Relaxed surfaces of Fe3B2 (P4/mbm)

Miller indices refer to the conventional cell with roughly a = 5.4 Å, c = 2.9 Å. A slab's termination, or an adsorbate's site, needn't be the most stable one. Unless it was free, the lattice is the bulk crystal's, which may come from another functional.

A (201) slab (24 B and 36 Fe atoms, net moment 60.2 μB), relaxed in PBEsol:
60
Lattice="5.4295 0 0 0 7.8522 0 0 0 24.8926" pbc="T T F"
B 3.411 2.45 7.145
B 4.733 6.376 7.145
Fe 3.751 0.364 7.419
Fe 4.393 4.29 7.419
Fe 0.008 2.09 7.537
Fe 2.707 6.016 7.537
B 2.043 1.538 7.754
B 0.671 5.464 7.754
Fe 1.88 3.667 7.931
Fe 0.835 7.593 7.931
B 4.79 0.621 9.066
B 3.354 4.548 9.066
Fe 3.684 2.413 9.252
Fe 4.46 6.339 9.252
Fe 2.696 0.175 9.485
Fe 0.019 4.101 9.485
Fe 0.929 1.832 9.789
Fe 1.786 5.758 9.789
B 2.066 3.621 9.974
B 0.648 7.547 9.974
B 4.788 2.673 11.001
B 3.357 6.599 11.001
Fe 4.507 0.559 11.147
Fe 3.637 4.486 11.147
Fe 2.713 2.218 11.475
Fe 0.002 6.144 11.475
Fe 0.921 3.883 11.778
Fe 1.794 7.809 11.778
B 0.663 1.767 11.929
B 2.052 5.693 11.929
B 3.377 0.797 12.964
B 4.767 4.723 12.964
Fe 4.508 2.607 13.115
Fe 3.636 6.534 13.115
Fe 5.428 0.346 13.418
Fe 2.716 4.272 13.418
Fe 1.792 2.005 13.745
Fe 0.923 5.931 13.745
B 0.642 3.817 13.891
B 2.073 7.744 13.891
B 3.363 2.869 14.919
B 4.781 6.796 14.919
Fe 3.644 0.733 15.103
Fe 4.5 4.659 15.103
Fe 5.411 2.39 15.408
Fe 2.734 6.316 15.408
Fe 0.969 0.151 15.64
Fe 1.746 4.077 15.64
B 2.076 1.943 15.827
B 0.639 5.869 15.827
Fe 3.549 2.824 16.961
Fe 4.595 6.75 16.961
B 4.758 1.026 17.138
B 3.386 4.952 17.138
Fe 2.723 0.474 17.356
Fe 5.422 4.401 17.356
Fe 1.036 2.201 17.474
Fe 1.679 6.127 17.474
B 0.696 0.114 17.747
B 2.018 4.04 17.747

A (211) slab (24 B and 36 Fe atoms, net moment 59.2 μB), relaxed in PBEsol with the first 22 atoms held:
60
Lattice="6.1257 0 0 -2.6265 7.3999 0 0 0 24.5981" pbc="T T F"
Fe 2.025 5.296 10.15
Fe 3.499 3.416 10.759
Fe 4.973 1.537 11.368
B 2.767 6.842 11.427
B 0.36 4.957 11.459
Fe 1.093 0.57 11.681
Fe 1.254 3.03 11.699
Fe -1.694 5.511 11.664
B 2.918 1.699 11.936
B -0.801 3.583 11.904
Fe 0.712 7.004 11.995
Fe 2.186 5.124 12.604
Fe 3.66 3.245 13.213
B 4.08 1.15 13.271
B -0.953 6.665 13.303
Fe -0.22 2.278 13.526
Fe -0.06 4.738 13.543
Fe 3.118 7.219 13.508
B 4.011 5.291 13.748
Fe 2.025 1.312 13.839
B 1.605 3.407 13.78
Fe 0.873 6.832 14.448
Fe 6.079 0.046 7.198
B -0.68 3.427 7.773
B 3.021 1.477 7.852
Fe -1.174 5.476 7.884
B 1.897 0.154 7.995
Fe 1.08 4.538 7.976
Fe 1.042 2.101 8.148
B 2.899 5.606 8.065
Fe 1.268 6.961 8.184
Fe 3.336 3.523 8.34
Fe 4.854 1.703 8.735
Fe -2.471 7.219 9.521
B 4.043 5.116 9.595
B 1.7 3.251 9.651
Fe -0.361 3.789 9.844
Fe 2.636 1.29 9.929
Fe -0.238 6.265 9.855
B 0.534 1.849 10.066
B 1.64 7.394 10.098
B 0.351 1.007 15.137
B 2.723 2.85 15.103
Fe 2.363 4.946 15.063
Fe 4.365 1.561 15.267
Fe 4.611 3.991 15.36
Fe -1.387 6.456 15.35
B 0.333 5.114 15.61
B 2.684 7.004 15.563
Fe 0.725 3.013 15.855
Fe 2.167 1.125 16.427
Fe 1.043 6.73 16.866
Fe -0.153 0.735 17.022
Fe 3.116 3.268 16.996
B 1.474 4.645 17.019
B 5.117 2.696 17.055
Fe 3.303 5.693 17.238
B 4.02 1.378 17.339
Fe -0.597 4.803 17.325
B -1.063 6.823 17.431

A (111) slab (20 B and 30 Fe atoms, net moment 48.7 μB), relaxed in PBEsol with the first 20 atoms held:
50
Lattice="6.1257 0 0 1.3133 5.9832 0 0 0 25.1805" pbc="T T F"
Fe 1.093 0.879 10.492
Fe 2.567 2.855 10.492
Fe 4.812 3.871 10.492
Fe 7.058 4.887 10.492
B 6.638 2.875 11.082
Fe 4.973 1.536 11.267
B 2.918 1.073 11.633
B 5.393 5.612 11.633
Fe 3.339 5.149 11.998
B 1.674 3.81 12.183
Fe 1.254 1.798 12.773
Fe 3.499 2.814 12.773
Fe 5.745 3.83 12.773
Fe 7.219 5.806 12.773
B 5.325 1.819 13.363
Fe 3.66 0.48 13.548
B 1.605 0.017 13.914
B 4.08 4.556 13.914
Fe 2.025 4.093 14.28
B 6.486 2.753 14.464
B 0.489 1.732 7.282
B 5.516 3.098 7.282
Fe 4.699 1.316 7.689
B 4.34 5.954 7.679
Fe 2.378 1.937 8.078
Fe 6.122 4.899 8.078
Fe 0.962 0.001 8.263
Fe 3.927 3.931 8.263
B 1.878 3.974 8.676
Fe 6.42 2.701 9.086
B 5.424 0.683 9.383
B 4.236 2.16 9.383
Fe 3.355 0.235 9.737
B 2.989 4.868 9.91
Fe 6.091 0.756 15.078
Fe 2.194 1.763 15.053
Fe 4.45 2.795 15.078
Fe 5.912 4.756 15.053
B 4.036 0.783 15.625
Fe 3.643 5.393 15.781
B 2.732 3.46 16.213
B 1.559 4.919 16.213
Fe 6.771 2.983 16.475
B 5.192 1.712 16.973
Fe 3.137 1.665 17.208
Fe 6.018 5.699 17.208
Fe 0.901 0.7 17.374
Fe 4.596 3.721 17.374
Fe 2.383 4.38 17.94
B 4.027 5.702 17.88

A (221) slab (28 B and 42 Fe atoms, net moment 70.3 μB), relaxed in PBEsol with the first 25 atoms held:
70
Lattice="7.6784 0 0 3.8392 6.8496 0 0 0 24.7857" pbc="T T F"
Fe 5.759 1.026 10.787
Fe 3.839 2.546 11.072
Fe 7.678 2.546 11.072
B 8.671 5.971 11.072
B 10.525 5.971 11.072
Fe 9.598 4.065 11.357
B 5.759 5.451 11.839
Fe 0.616 0.296 11.867
Fe 3.223 0.296 11.867
B 1.92 1.989 11.894
Fe 5.759 3.375 12.377
B 4.832 1.47 12.662
B 6.685 1.47 12.662
Fe 3.839 4.895 12.662
Fe 7.678 4.895 12.662
Fe 9.598 6.414 12.946
B 1.92 0.951 13.429
Fe 3.223 2.644 13.456
Fe 8.294 2.644 13.456
B 9.598 4.338 13.484
Fe 5.759 5.724 13.966
Fe 3.839 0.394 14.251
Fe 7.678 0.394 14.251
B 4.832 3.819 14.251
B 6.685 3.819 14.251
B 9.598 5.288 7.114
Fe 4.5 0.144 7.312
Fe 7.018 0.144 7.312
B 5.759 1.695 7.254
Fe 1.92 3.21 7.819
Fe 3.823 4.75 7.836
Fe 7.694 4.75 7.836
B 1.043 1.259 7.857
B 2.796 1.259 7.857
Fe 5.759 6.232 8.282
B 5.759 4.13 8.485
Fe 4.431 2.479 8.572
Fe 7.087 2.479 8.572
B 5.759 0.791 8.769
Fe 9.598 5.521 9.249
Fe 3.832 0.218 9.505
Fe 7.685 0.218 9.505
B 2.857 3.613 9.492
B 8.661 3.613 9.492
Fe 1.92 1.683 9.825
B 5.759 3.097 10.161
Fe 4.464 4.786 10.221
Fe 7.053 4.786 10.221
B 5.759 6.475 10.308
Fe 5.759 1.917 14.511
B 1.92 3.318 14.974
Fe 3.218 4.99 15.066
Fe 8.299 4.99 15.066
B 9.598 6.677 15.111
Fe 1.92 1.295 15.418
B 4.838 6.166 15.825
B 6.68 6.166 15.825
Fe 3.908 2.748 15.966
Fe 7.61 2.748 15.966
Fe 5.759 4.257 16.052
Fe 4.42 0.489 16.619
Fe 7.098 0.489 16.619
B 5.759 2.146 16.619
B 9.598 5.692 16.785
Fe 9.598 3.597 16.906
B 1.053 1.733 17.352
B 2.786 1.733 17.352
Fe 3.859 5.028 17.406
Fe 7.659 5.028 17.406
Fe 5.759 6.764 17.453

A (211) slab (48 B and 72 Fe atoms, net moment 117.8 μB), relaxed in PBEsol:
120
Lattice="7.8522 0 0 -3.7542 11.5456 0 0 0 25.2072" pbc="T T F"
Fe 0.07 0.043 7.196
B 5.513 5.285 7.781
B -0.286 11.048 7.768
B 2.434 2.472 7.854
Fe -0.276 5.036 7.891
B 4.495 8.219 7.87
Fe 1.803 10.833 7.88
Fe 5.978 3.255 7.969
Fe 0.175 9.013 7.968
B 3.621 9.72 7.993
B 6.37 1.176 8.063
Fe -2.114 9.869 8.147
Fe 0.342 2.264 8.185
B 1.563 3.948 8.155
Fe 3.697 4.1 8.183
B 0.567 6.941 8.184
Fe 2.41 8.033 8.203
Fe 4.259 1.459 8.335
Fe -1.537 7.232 8.352
Fe 2.037 0.638 8.714
Fe 4.111 6.415 8.771
Fe 1.852 5.697 9.334
Fe 3.881 11.47 9.521
B 5.529 0.265 9.593
B 4.543 3.102 9.642
B -0.257 6.025 9.606
B -1.25 8.864 9.653
Fe 2.237 9.673 9.843
Fe -0.051 10.622 9.844
Fe 2.381 2.854 9.935
Fe 0.189 3.925 9.87
Fe 5.749 4.861 9.867
Fe 4.45 8.636 9.946
B 0.613 1.764 10.096
Fe 6.366 2.13 10.13
B 3.61 4.661 10.064
B 2.68 7.517 10.089
Fe 0.582 7.886 10.137
B -2.186 10.424 10.061
Fe 4.111 1.34 10.754
Fe -1.682 7.115 10.774
Fe 1.854 0.565 11.307
Fe 3.908 6.339 11.332
B -0.281 0.873 11.423
B 1.767 6.621 11.385
B 6.6 3.773 11.468
B 0.803 9.545 11.469
Fe 4.474 3.58 11.707
Fe 2.214 4.574 11.658
Fe -0.048 5.533 11.679
Fe -1.31 9.358 11.7
Fe 4.277 10.329 11.697
Fe 2.009 11.303 11.67
B 5.689 5.329 11.922
B -0.105 11.111 11.91
B 2.674 2.467 11.959
Fe 0.564 2.748 11.985
B 4.73 8.241 11.968
Fe 2.611 8.515 11.988
Fe 6.147 2.001 12.605
Fe 0.344 7.769 12.602
Fe 3.879 1.256 13.22
B 1.76 1.53 13.239
Fe -1.925 7.023 13.222
B 3.817 7.303 13.248
B 0.802 4.441 13.285
B 2.842 10.205 13.297
Fe -0.051 0.412 13.507
Fe -1.313 4.237 13.528
Fe 4.276 5.197 13.55
Fe 2.016 6.191 13.5
Fe 0.727 10.013 13.537
Fe -1.541 10.987 13.51
B 5.687 0.225 13.739
B -0.109 5.998 13.739
B 4.723 3.149 13.822
B -1.08 8.898 13.784
Fe 2.583 3.431 13.875
Fe 4.637 9.205 13.9
Fe 0.32 2.655 14.433
Fe 2.38 8.431 14.453
Fe 5.909 1.884 15.07
B 3.811 2.254 15.118
B 2.881 5.109 15.143
Fe 0.125 7.64 15.078
B -1.974 8.006 15.111
B -2.93 10.892 15.146
Fe 2.04 1.134 15.262
Fe 0.741 4.909 15.34
Fe -1.551 5.846 15.338
Fe 4.11 6.916 15.272
Fe 4.254 0.097 15.364
Fe 2.788 10.694 15.363
B -0.112 0.906 15.555
B -1.105 3.745 15.602
B 1.948 6.668 15.565
B 0.962 9.505 15.614
Fe -1.144 9.846 15.686
Fe 4.639 4.074 15.874
Fe 2.38 3.356 16.436
Fe 4.453 9.132 16.494
Fe 0.176 2.538 16.855
Fe 2.232 8.311 16.873
Fe 4.081 1.737 17.004
B 5.924 2.829 17.023
Fe 2.794 5.67 17.024
Fe -1.704 7.506 17.022
B 4.927 5.822 17.053
B 0.12 8.594 17.145
Fe -3.002 11.447 17.06
B 2.87 0.051 17.215
Fe 6.316 0.758 17.239
Fe 0.512 6.516 17.238
B 1.995 1.551 17.337
Fe -1.085 4.735 17.316
Fe 0.933 10.483 17.327
B 0.977 4.485 17.426
B 4.057 7.299 17.353
B 3.022 10.268 17.439
Fe -1.432 9.728 18.011
